Relaxed structures: Ta11CdS24

A second Cd atom was put on Ta sites at different distances from the first, in Cd-doped TaS2. All runs used one cell of 36 atoms, in which the atoms and the lattice relaxed.

Ta11CdS24 (P-62m), relaxed in r2SCAN+D3(BJ):
{"group": "P-62m", "cell": {"a": 5.846, "c": 23.821}, "sites": [["Cd", "1a", 0, 0, 0], ["S", "6i", 0, 0.3336, 0.3151], ["S", "6i", 0, 0.3683, 0.0665], ["S", "6i", 0, 0.6667, 0.4357], ["S", "6i", 0, 0.6671, 0.1882], ["Ta", "1b", 0, 0, 0.5], ["Ta", "2c", "1/3", "2/3", 0], ["Ta", "2d", "1/3", "2/3", 0.5], ["Ta", "2e", 0, 0, 0.2519], ["Ta", "4h", "1/3", "2/3", 0.2516]]}

Ta11CdS24 (P-62m), relaxed in rVV10:
{"group": "P-62m", "cell": {"a": 5.923, "c": 23.897}, "sites": [["Cd", "1a", 0, 0, 0], ["S", "6i", 0, 0.3335, 0.3156], ["S", "6i", 0, 0.3693, 0.0673], ["S", "6i", 0, 0.6667, 0.435], ["S", "6i", 0, 0.667, 0.1873], ["Ta", "1b", 0, 0, 0.5], ["Ta", "2c", "1/3", "2/3", 0], ["Ta", "2d", "1/3", "2/3", 0.5], ["Ta", "2e", 0, 0, 0.2517], ["Ta", "4h", "1/3", "2/3", 0.2515]]}

Ta5CdS12 (P-62m), close pair, relaxed in r2SCAN+D3(BJ):
{"group": "P-62m", "cell": {"a": 5.857, "c": 23.889}, "sites": [["Cd", "2d", "1/3", "2/3", 0.5], ["S", "6i", 0, 0.333, 0.3104], ["S", "6i", 0, 0.3333, 0.064], ["S", "6i", 0, 0.6665, 0.1842], ["S", "6i", 0, 0.6968, 0.4315], ["Ta", "1a", 0, 0, 0], ["Ta", "1b", 0, 0, 0.5], ["Ta", "2c", "1/3", "2/3", 0], ["Ta", "2e", 0, 0, 0.2472], ["Ta", "4h", "1/3", "2/3", 0.2474]]}

Ta5CdS12 (P-62m), close pair, relaxed in rVV10:
{"group": "P-62m", "cell": {"a": 5.94, "c": 24.0}, "sites": [["Cd", "2d", "1/3", "2/3", 0.5], ["S", "6i", 0, 0.3329, 0.311], ["S", "6i", 0, 0.3333, 0.0646], ["S", "6i", 0, 0.6665, 0.1836], ["S", "6i", 0, 0.6977, 0.4306], ["Ta", "1a", 0, 0, 0], ["Ta", "1b", 0, 0, 0.5], ["Ta", "2c", "1/3", "2/3", 0], ["Ta", "2e", 0, 0, 0.2472], ["Ta", "4h", "1/3", "2/3", 0.2474]]}

Ta5CdS12 (P31m), middle pair, relaxed in r2SCAN+D3(BJ):
{"group": "P31m", "cell": {"a": 5.942, "c": 23.873}, "sites": [["Cd", "1a", 0, 0, 0.1943], ["Cd", "1a", 0, 0, 0.5025], ["S", "3c", 0, 0.3342, 0.9349], ["S", "3c", 0, 0.3432, 0.3185], ["S", "3c", 0, 0.3623, 0.5664], ["S", "3c", 0, 0.4116, 0.1887], ["S", "3c", 0, 0.6368, 0.4397], ["S", "3c", 0, 0.6664, 0.8145], ["S", "3c", 0, 0.6673, 0.6874], ["S", "3c", 0, 0.668, 0.0595], ["Ta", "1a", 0, 0, 0.751], ["Ta", "1a", 0, 0, 0.9965], ["Ta", "2b", "1/3", "2/3", 0.2622], ["Ta", "2b", "1/3", "2/3", 0.5034], ["Ta", "2b", "1/3", "2/3", 0.7507], ["Ta", "2b", "1/3", "2/3", 0.9973]]}

Ta5CdS12 (P31m), middle pair, relaxed in rVV10:
{"group": "P31m", "cell": {"a": 6.022, "c": 23.941}, "sites": [["Cd", "1a", 0, 0, 0.4979], ["Cd", "1a", 0, 0, 0.8108], ["S", "3c", 0, 0.3323, 0.9401], ["S", "3c", 0, 0.3326, 0.3135], ["S", "3c", 0, 0.3336, 0.185], ["S", "3c", 0, 0.3652, 0.5607], ["S", "3c", 0, 0.5865, 0.8113], ["S", "3c", 0, 0.6373, 0.4326], ["S", "3c", 0, 0.6585, 0.6802], ["S", "3c", 0, 0.6659, 0.0661], ["Ta", "1a", 0, 0, 0.0038], ["Ta", "1a", 0, 0, 0.2492], ["Ta", "2b", "1/3", "2/3", 0.0029], ["Ta", "2b", "1/3", "2/3", 0.2495], ["Ta", "2b", "1/3", "2/3", 0.4961], ["Ta", "2b", "1/3", "2/3", 0.7366]]}

Ta5CdS12 (P3), far pair, relaxed in r2SCAN+D3(BJ):
{"group": "P3", "cell": {"a": 5.933, "c": 23.835}, "sites": [["Cd", "1a", 0, 0, 0.5006], ["Cd", "1c", "2/3", "1/3", 0.7479], ["S", "3d", 0.0003, 0.6671, 0.0644], ["S", "3d", 0.0097, 0.6451, 0.4354], ["S", "3d", 0.0327, 0.7098, 0.6846], ["S", "3d", 0.0369, 0.6938, 0.8162], ["S", "3d", 0.3327, 0.0002, 0.3125], ["S", "3d", 0.3337, 0, 0.1851], ["S", "3d", 0.3339, 0.0007, 0.9394], ["S", "3d", 0.3704, 0.0103, 0.5627], ["Ta", "1a", 0, 0, 0.0018], ["Ta", "1a", 0, 0, 0.2487], ["Ta", "1a", 0, 0, 0.7611], ["Ta", "1b", "1/3", "2/3", 0.0019], ["Ta", "1b", "1/3", "2/3", 0.249], ["Ta", "1b", "1/3", "2/3", 0.5079], ["Ta", "1b", "1/3", "2/3", 0.7404], ["Ta", "1c", "2/3", "1/3", 0.0022], ["Ta", "1c", "2/3", "1/3", 0.249], ["Ta", "1c", "2/3", "1/3", 0.4889]]}

Ta5CdS12 (P3), far pair, relaxed in rVV10:
{"group": "P3", "cell": {"a": 6.016, "c": 23.89}, "sites": [["Cd", "1a", 0, 0, 0.5006], ["Cd", "1c", "2/3", "1/3", 0.7473], ["S", "3d", 0.0003, 0.6671, 0.0651], ["S", "3d", 0.0108, 0.6445, 0.4345], ["S", "3d", 0.0339, 0.7117, 0.6839], ["S", "3d", 0.0374, 0.6936, 0.8172], ["S", "3d", 0.3326, 0.0001, 0.3131], ["S", "3d", 0.3337, 0, 0.1842], ["S", "3d", 0.334, 0.0007, 0.9387], ["S", "3d", 0.3723, 0.0115, 0.5636], ["Ta", "1a", 0, 0, 0.0018], ["Ta", "1a", 0, 0, 0.2485], ["Ta", "1a", 0, 0, 0.7626], ["Ta", "1b", "1/3", "2/3", 0.0019], ["Ta", "1b", "1/3", "2/3", 0.2489], ["Ta", "1b", "1/3", "2/3", 0.5093], ["Ta", "1b", "1/3", "2/3", 0.7396], ["Ta", "1c", "2/3", "1/3", 0.0022], ["Ta", "1c", "2/3", "1/3", 0.2489], ["Ta", "1c", "2/3", "1/3", 0.4874]]}
